Relaxed structures: Im-3m Li(111) on P21/c MoO2(10-1)

4 cells of Li(111) on 3 of MoO2(10-1), with [10-1] along [010]; the film is strained by −1.0% and −1.8% in the plane and +0.8% along its normal. The learned potential PET-MAD placed the film on the substrate, for up to three pairs of terminations. DFT then relaxed up to 6 Å on each side of the interface, with the rest of the substrate held and the rest of the film rigid, and the same atoms of each slab alone.

The interface (Li48Mo30O60), relaxed in r2SCAN+rVV10:
138
Lattice="4.8651 0 0 0 16.7061 0 0 0 35.84" pbc="T T F"
O 2.502 3.88 6.654
O 2.502 9.448 6.654
O 2.502 15.017 6.654
O 3.004 1.195 6.953
O 3.004 6.764 6.953
O 3.004 12.333 6.953
Mo 2.446 5.237 7.973
Mo 2.446 10.806 7.973
Mo 2.446 16.375 7.973
Mo 2.501 2.646 8.119
Mo 2.501 8.215 8.119
Mo 2.501 13.784 8.119
O 1.345 1.166 8.846
O 1.345 6.735 8.846
O 1.345 12.303 8.846
O 1.301 3.983 9.009
O 1.301 9.552 9.009
O 1.301 15.12 9.009
O 3.786 5.324 9.27
O 3.786 10.893 9.27
O 3.786 16.462 9.27
O 3.866 2.633 9.395
O 3.866 8.202 9.395
O 3.866 13.77 9.395
Mo 0.01 1.041 10.38
Mo 0.01 6.609 10.38
Mo 0.01 12.178 10.38
Mo 4.824 4.136 10.501
Mo 4.824 9.704 10.501
Mo 4.824 15.273 10.501
O 0.969 2.561 11.36
O 0.969 8.13 11.36
O 0.969 13.698 11.36
O 1.082 5.424 11.519
O 1.082 10.992 11.519
O 1.082 16.561 11.519
O 3.488 1.197 11.698
O 3.488 6.765 11.698
O 3.488 12.334 11.698
O 3.401 4.048 11.857
O 3.401 9.617 11.857
O 3.401 15.186 11.857
Mo 2.395 2.472 12.759
Mo 2.395 8.04 12.759
Mo 2.395 13.609 12.759
Mo 2.471 0.005 12.922
Mo 2.471 5.574 12.922
Mo 2.471 11.142 12.922
O 1.487 3.995 13.849
O 1.485 9.566 13.854
O 1.482 15.136 13.853
O 1.385 1.286 13.989
O 1.381 6.848 13.987
O 1.377 12.422 13.977
O 3.811 2.639 14.083
O 3.812 8.209 14.109
O 3.808 13.787 14.104
O 3.915 5.48 14.266
O 3.917 11.05 14.273
O 3.917 16.62 14.269
Mo 0.024 3.906 15.17
Mo 0.041 9.474 15.209
Mo 0.034 15.054 15.206
Mo 4.817 1.447 15.28
Mo 4.822 7.009 15.294
Mo 4.825 12.582 15.274
O 0.824 5.445 16.425
O 0.867 11.043 16.371
O 0.861 16.605 16.379
O 0.973 8.243 16.516
O 0.966 13.808 16.5
O 0.895 2.69 16.576
O 3.455 4.051 16.573
O 3.472 9.631 16.555
O 3.467 15.192 16.564
O 3.379 1.318 16.741
O 3.41 6.913 16.771
O 3.403 12.47 16.752
Li 0.073 1.244 17.741
Mo 2.448 10.851 17.705
Li 0.086 12.263 17.724
Mo 2.431 16.419 17.708
Mo 2.503 2.879 17.84
Li 0.117 4.133 17.753
Mo 2.509 5.298 17.818
Li 0.101 6.734 17.76
Mo 2.491 8.471 17.792
Mo 2.454 14.037 17.771
O 1.501 1.276 18.875
O 1.518 6.873 18.905
O 1.464 12.428 18.878
O 1.427 9.697 19.02
O 1.377 15.233 19.002
O 1.447 4.088 19.145
Li 0.415 8.311 19.62
Li 0.383 10.999 19.718
Li 0.356 13.862 19.668
Li 0.39 16.582 19.667
Li 0.492 2.59 19.832
Li 0.519 5.559 19.926
Li 2.792 12.42 20.114
Li 2.783 1.27 20.166
Li 2.74 6.904 20.246
Li 2.934 4.052 20.322
Li 2.744 9.742 20.337
Li 2.583 15.214 20.408
Li 4.224 8.16 22.296
Li 4.239 16.569 22.305
Li 0.901 3.886 22.42
Li 0.848 12.274 22.351
Li 3.479 13.775 22.996
Li 1.675 1.161 23.12
Li 3.508 5.439 23.061
Li 1.619 9.531 23.2
Li 3.781 2.581 24.271
Li 1.348 6.758 24.271
Li 3.781 10.934 24.271
Li 1.348 15.111 24.271
Li 1.348 3.967 25.151
Li 3.78 8.144 25.151
Li 1.348 12.32 25.151
Li 3.78 16.497 25.151
Li 1.347 1.178 26.281
Li 3.78 5.354 26.281
Li 1.347 9.531 26.281
Li 3.78 13.707 26.281
Li 3.779 2.566 27.313
Li 1.346 6.743 27.313
Li 3.779 10.919 27.313
Li 1.346 15.096 27.313
Li 1.345 3.953 28
Li 3.777 8.13 28
Li 1.345 12.306 28
Li 3.777 16.483 28
Li 1.338 1.16 29.343
Li 3.771 5.337 29.343
Li 1.338 9.513 29.343
Li 3.771 13.69 29.343

The strained slab of Im-3m Li(111) alone (Li48), relaxed in r2SCAN+rVV10:
48
Lattice="4.8651 0 0 0 16.7061 0 0 0 25.6" pbc="T T F"
Li 3.794 2.572 7.081
Li 1.361 6.749 7.081
Li 3.794 10.925 7.081
Li 1.361 15.102 7.081
Li 1.361 3.958 8.352
Li 3.793 8.134 8.352
Li 1.361 12.311 8.352
Li 3.793 16.487 8.352
Li 1.361 1.165 9.073
Li 3.793 5.341 9.073
Li 1.361 9.518 9.073
Li 3.793 13.694 9.073
Li 3.793 2.549 10.19
Li 1.36 6.725 10.19
Li 3.793 10.902 10.19
Li 1.36 15.078 10.19
Li 1.359 3.933 11.277
Li 3.792 8.109 11.277
Li 1.359 12.286 11.277
Li 3.792 16.462 11.277
Li 1.359 1.139 12.209
Li 3.792 5.316 12.209
Li 1.359 9.492 12.209
Li 3.792 13.669 12.209
Li 3.791 2.523 13.325
Li 1.358 6.7 13.325
Li 3.791 10.876 13.325
Li 1.358 15.053 13.325
Li 1.358 3.909 14.205
Li 3.79 8.086 14.205
Li 1.358 12.262 14.205
Li 3.79 16.439 14.205
Li 1.357 1.12 15.335
Li 3.79 5.297 15.335
Li 1.357 9.473 15.335
Li 3.79 13.65 15.335
Li 3.789 2.509 16.366
Li 1.356 6.685 16.366
Li 3.789 10.861 16.366
Li 1.356 15.038 16.366
Li 1.355 3.896 17.054
Li 3.787 8.072 17.054
Li 1.355 12.248 17.054
Li 3.787 16.425 17.054
Li 1.348 1.103 18.396
Li 3.781 5.279 18.396
Li 1.348 9.456 18.396
Li 3.781 13.632 18.396
